Relaxed surfaces of Co8Pt16BP3 (P4/mmm)

Miller indices refer to the conventional cell with roughly a = 7.6 Å, c = 6.7 Å. A slab's termination, or an adsorbate's site, needn't be the most stable one. Unless it was free, the lattice is the bulk crystal's, which may come from another functional.

A (001) slab (2 B, 16 Co, 6 P and 32 Pt atoms, net moment 39.3 μB), relaxed in RPBE with the first 31 atoms held:
56
Lattice="7.7804 0 0 0 7.7804 0 0 0 27.6798" pbc="T T F"
P 0 3.89 5.9
P 3.89 3.89 6.028
B 0 0 6.89
Pt 0 1.991 7.333
Pt 1.931 3.89 7.311
Pt 5.85 3.89 7.311
Pt 0 5.789 7.333
Pt 2.005 0 7.385
Pt 5.775 0 7.385
Pt 3.89 1.931 7.376
Pt 3.89 5.85 7.376
Co 0 0 9.242
Co 3.89 0 9.245
Co 1.946 1.942 9.216
Co 5.834 1.942 9.216
Co 3.89 3.89 9.217
Co 1.946 5.838 9.216
Co 5.834 5.838 9.216
Co 0 3.89 9.266
Pt 3.89 1.94 11.081
Pt 1.94 3.89 11.081
Pt 5.84 3.89 11.081
Pt 3.89 5.84 11.081
Pt 1.908 0 11.153
Pt 5.873 0 11.153
Pt 0 1.908 11.153
Pt 0 5.873 11.153
B 0 0 12.59
P 3.89 0 12.59
P 0 3.89 12.59
P 3.89 3.89 12.59
Pt 1.917 0 14.032
Pt 5.864 0 14.032
Pt 0 1.897 14.012
Pt 0 5.884 14.012
Pt 3.89 1.936 14.096
Pt 1.941 3.89 14.078
Pt 5.84 3.89 14.078
Pt 3.89 5.844 14.096
Co 0 0 15.953
Co 3.89 0 15.981
Co 1.925 1.926 15.959
Co 5.855 1.926 15.959
Co 0 3.89 15.967
Co 3.89 3.89 15.978
Co 1.925 5.854 15.959
Co 5.855 5.854 15.959
Pt 0 1.951 17.708
Pt 1.936 3.89 17.695
Pt 5.845 3.89 17.695
Pt 0 5.829 17.708
Pt 1.899 0 17.815
Pt 5.881 0 17.815
Pt 3.89 1.989 17.804
Pt 3.89 5.792 17.804
P 3.89 0 19.059

A (001) slab with H2O added as an adsorbate (2 B, 16 Co, 2 H, 1 O, 6 P and 32 Pt atoms, net moment 39.6 μB), relaxed in RPBE with the first 29 atoms held:
59
Lattice="7.7804 0 0 0 7.7804 0 0 0 27.6798" pbc="T T F"
P 3.89 0 6.113
Pt 1.9 0 7.359
Pt 5.881 0 7.359
Pt 3.89 1.988 7.369
Pt 3.89 5.792 7.369
Pt 0 1.95 7.464
Pt 1.936 3.89 7.476
Pt 5.845 3.89 7.476
Pt 0 5.83 7.464
Co 0 0 9.222
Co 3.89 0 9.198
Co 1.927 1.921 9.213
Co 5.853 1.921 9.213
Co 0 3.89 9.202
Co 3.89 3.89 9.194
Co 1.927 5.859 9.213
Co 5.853 5.859 9.213
Pt 3.89 1.94 11.081
Pt 1.94 3.89 11.081
Pt 5.84 3.89 11.081
Pt 3.89 5.84 11.081
Pt 1.908 0 11.153
Pt 5.873 0 11.153
Pt 0 1.908 11.153
Pt 0 5.873 11.153
B 0 0 12.59
P 3.89 0 12.59
P 0 3.89 12.59
P 3.89 3.89 12.59
Pt 0 1.909 14.035
Pt 0 5.868 14.039
Pt 1.906 7.778 14.038
Pt 5.875 7.779 14.034
Pt 3.891 1.94 14.098
Pt 1.943 3.888 14.093
Pt 5.838 3.888 14.098
Pt 3.891 5.838 14.094
Co 7.774 0.003 15.935
Co 0.003 3.882 15.912
Co 3.898 7.777 15.941
Co 1.94 1.937 15.964
Co 5.84 1.929 15.969
Co 3.889 3.89 15.962
Co 1.946 5.841 15.963
Co 5.834 5.849 15.966
Pt 1.953 0 17.775
Pt 3.89 1.916 17.799
Pt 1.926 3.889 17.848
Pt 5.856 3.887 17.845
Pt 0 5.837 17.849
Pt 3.891 5.862 17.8
Pt 5.833 7.779 17.798
Pt 0.002 1.938 17.87
B 0.001 7.778 18.712
P 3.892 3.889 19.133
P 7.779 3.891 19.228
O 0.09 7.694 20.424
H 0.989 0.25 20.629
H 0.112 6.727 20.601

A (001) slab with H2O added as an adsorbate (2 B, 16 Co, 2 H, 1 O, 6 P and 32 Pt atoms, net moment 39.5 μB), relaxed in RPBE with the first 29 atoms held:
59
Lattice="7.7804 0 0 0 7.7804 0 0 0 27.6798" pbc="T T F"
P 3.89 0 6.113
Pt 1.9 0 7.359
Pt 5.881 0 7.359
Pt 3.89 1.988 7.369
Pt 3.89 5.792 7.369
Pt 0 1.95 7.464
Pt 1.936 3.89 7.476
Pt 5.845 3.89 7.476
Pt 0 5.83 7.464
Co 0 0 9.222
Co 3.89 0 9.198
Co 1.927 1.921 9.213
Co 5.853 1.921 9.213
Co 0 3.89 9.202
Co 3.89 3.89 9.194
Co 1.927 5.859 9.213
Co 5.853 5.859 9.213
Pt 3.89 1.94 11.081
Pt 1.94 3.89 11.081
Pt 5.84 3.89 11.081
Pt 3.89 5.84 11.081
Pt 1.908 0 11.153
Pt 5.873 0 11.153
Pt 0 1.908 11.153
Pt 0 5.873 11.153
B 0 0 12.59
P 3.89 0 12.59
P 0 3.89 12.59
P 3.89 3.89 12.59
Pt 1.901 0 14.039
Pt 5.877 0 14.041
Pt 7.779 1.911 14.043
Pt 7.779 5.869 14.043
Pt 3.889 1.939 14.092
Pt 1.942 3.89 14.092
Pt 5.837 3.89 14.091
Pt 3.889 5.841 14.092
Co 0.002 0 15.947
Co 3.888 0 15.938
Co 7.779 3.89 15.915
Co 1.948 1.944 15.966
Co 5.83 1.946 15.966
Co 3.89 3.89 15.961
Co 1.948 5.836 15.966
Co 5.83 5.835 15.966
Pt 2.006 0 17.804
Pt 5.773 0 17.798
Pt 3.889 1.931 17.807
Pt 7.779 1.992 17.848
Pt 3.889 5.849 17.807
Pt 7.779 5.788 17.848
Pt 1.931 3.89 17.87
Pt 5.848 3.89 17.873
B 7.778 0 18.288
P 3.889 3.89 19.156
P 0 3.89 19.282
H 3.095 0.762 21.981
H 3.095 7.018 21.981
O 2.505 0 22.09

A (001) slab with H2O added as an adsorbate (2 B, 16 Co, 2 H, 1 O, 6 P and 32 Pt atoms, net moment 39.5 μB), relaxed in RPBE with the first 31 atoms held:
59
Lattice="7.7804 0 0 0 7.7804 0 0 0 27.6798" pbc="T T F"
P 0 3.89 5.9
P 3.89 3.89 6.028
B 0 0 6.89
Pt 0 1.991 7.333
Pt 1.931 3.89 7.311
Pt 5.85 3.89 7.311
Pt 0 5.789 7.333
Pt 2.005 0 7.385
Pt 5.775 0 7.385
Pt 3.89 1.931 7.376
Pt 3.89 5.85 7.376
Co 0 0 9.242
Co 3.89 0 9.245
Co 1.946 1.942 9.216
Co 5.834 1.942 9.216
Co 3.89 3.89 9.217
Co 1.946 5.838 9.216
Co 5.834 5.838 9.216
Co 0 3.89 9.266
Pt 3.89 1.94 11.081
Pt 1.94 3.89 11.081
Pt 5.84 3.89 11.081
Pt 3.89 5.84 11.081
Pt 1.908 0 11.153
Pt 5.873 0 11.153
Pt 0 1.908 11.153
Pt 0 5.873 11.153
B 0 0 12.59
P 3.89 0 12.59
P 0 3.89 12.59
P 3.89 3.89 12.59
Pt 1.917 0.002 14.031
Pt 5.863 0.002 14.031
Pt 0 1.899 14.018
Pt 0 5.887 14.006
Pt 3.89 1.939 14.092
Pt 1.94 3.894 14.078
Pt 5.84 3.894 14.078
Pt 3.89 5.846 14.104
Co 3.89 0.005 15.977
Co 1.928 1.925 15.953
Co 5.852 1.926 15.953
Co 0 3.915 15.969
Co 3.89 3.889 15.974
Co 1.905 5.861 15.962
Co 5.875 5.861 15.962
Co 0 7.76 15.956
Pt 0 1.956 17.695
Pt 1.939 3.889 17.688
Pt 5.841 3.889 17.688
Pt 0 5.834 17.748
Pt 1.902 0.01 17.81
Pt 5.877 0.01 17.81
Pt 3.89 1.993 17.804
Pt 3.89 5.794 17.797
P 3.89 0.001 19.058
H 7.048 4.915 20.742
H 0.796 4.963 20.737
O 0.013 5.538 20.711

A (001) slab with NH3 added as an adsorbate (2 B, 16 Co, 3 H, 1 N, 6 P and 32 Pt atoms, net moment 39.6 μB), relaxed in RPBE with the first 29 atoms held:
60
Lattice="7.7804 0 0 0 7.7804 0 0 0 27.6798" pbc="T T F"
P 3.89 0 6.113
Pt 1.9 0 7.359
Pt 5.881 0 7.359
Pt 3.89 1.988 7.369
Pt 3.89 5.792 7.369
Pt 0 1.95 7.464
Pt 1.936 3.89 7.476
Pt 5.845 3.89 7.476
Pt 0 5.83 7.464
Co 0 0 9.222
Co 3.89 0 9.198
Co 1.927 1.921 9.213
Co 5.853 1.921 9.213
Co 0 3.89 9.202
Co 3.89 3.89 9.194
Co 1.927 5.859 9.213
Co 5.853 5.859 9.213
Pt 3.89 1.94 11.081
Pt 1.94 3.89 11.081
Pt 5.84 3.89 11.081
Pt 3.89 5.84 11.081
Pt 1.908 0 11.153
Pt 5.873 0 11.153
Pt 0 1.908 11.153
Pt 0 5.873 11.153
B 0 0 12.59
P 3.89 0 12.59
P 0 3.89 12.59
P 3.89 3.89 12.59
Pt 1.906 0 14.038
Pt 5.874 0 14.036
Pt 0 1.911 14.036
Pt 0 5.87 14.036
Pt 3.89 1.942 14.098
Pt 1.942 3.89 14.095
Pt 5.838 3.89 14.098
Pt 3.89 5.839 14.098
Co 3.891 0 15.939
Co 7.777 0 15.931
Co 0.001 3.89 15.911
Co 1.942 1.937 15.966
Co 5.84 1.933 15.967
Co 3.888 3.89 15.964
Co 1.942 5.844 15.966
Co 5.84 5.847 15.967
Pt 1.941 0 17.774
Pt 5.84 0 17.783
Pt 3.89 1.911 17.802
Pt 1.926 3.89 17.847
Pt 5.854 3.89 17.842
Pt 3.89 5.869 17.802
Pt 0.001 1.935 17.857
Pt 0.001 5.845 17.857
B 7.779 0 18.781
P 3.89 3.89 19.133
P 7.779 3.89 19.22
N 0.007 0 20.422
H 0.978 0 20.755
H 7.315 0.838 20.781
H 7.315 6.942 20.781

A (001) slab (2 B, 16 Co, 6 P and 32 Pt atoms, net moment 39.5 μB), relaxed in RPBE with the first 29 atoms held:
56
Lattice="7.7804 0 0 0 7.7804 0 0 0 27.6798" pbc="T T F"
P 3.89 0 6.113
Pt 1.9 0 7.359
Pt 5.881 0 7.359
Pt 3.89 1.988 7.369
Pt 3.89 5.792 7.369
Pt 0 1.95 7.464
Pt 1.936 3.89 7.476
Pt 5.845 3.89 7.476
Pt 0 5.83 7.464
Co 0 0 9.222
Co 3.89 0 9.198
Co 1.927 1.921 9.213
Co 5.853 1.921 9.213
Co 0 3.89 9.202
Co 3.89 3.89 9.194
Co 1.927 5.859 9.213
Co 5.853 5.859 9.213
Pt 3.89 1.94 11.081
Pt 1.94 3.89 11.081
Pt 5.84 3.89 11.081
Pt 3.89 5.84 11.081
Pt 1.908 0 11.153
Pt 5.873 0 11.153
Pt 0 1.908 11.153
Pt 0 5.873 11.153
B 0 0 12.59
P 3.89 0 12.59
P 0 3.89 12.59
P 3.89 3.89 12.59
Pt 1.903 0 14.039
Pt 5.878 0 14.039
Pt 0 1.911 14.043
Pt 0 5.869 14.043
Pt 3.89 1.939 14.092
Pt 1.943 3.89 14.092
Pt 5.837 3.89 14.092
Pt 3.89 5.841 14.092
Co 0 0 15.946
Co 3.89 0 15.938
Co 0 3.89 15.915
Co 1.949 1.945 15.966
Co 5.831 1.944 15.966
Co 3.89 3.89 15.962
Co 1.949 5.836 15.966
Co 5.831 5.836 15.966
Pt 2.007 0 17.8
Pt 5.774 0 17.8
Pt 3.89 1.931 17.808
Pt 0 1.992 17.85
Pt 0 5.788 17.85
Pt 3.89 5.849 17.808
Pt 1.931 3.89 17.873
Pt 5.849 3.89 17.872
B 0 0 18.29
P 3.89 3.89 19.156
P 7.779 3.89 19.283
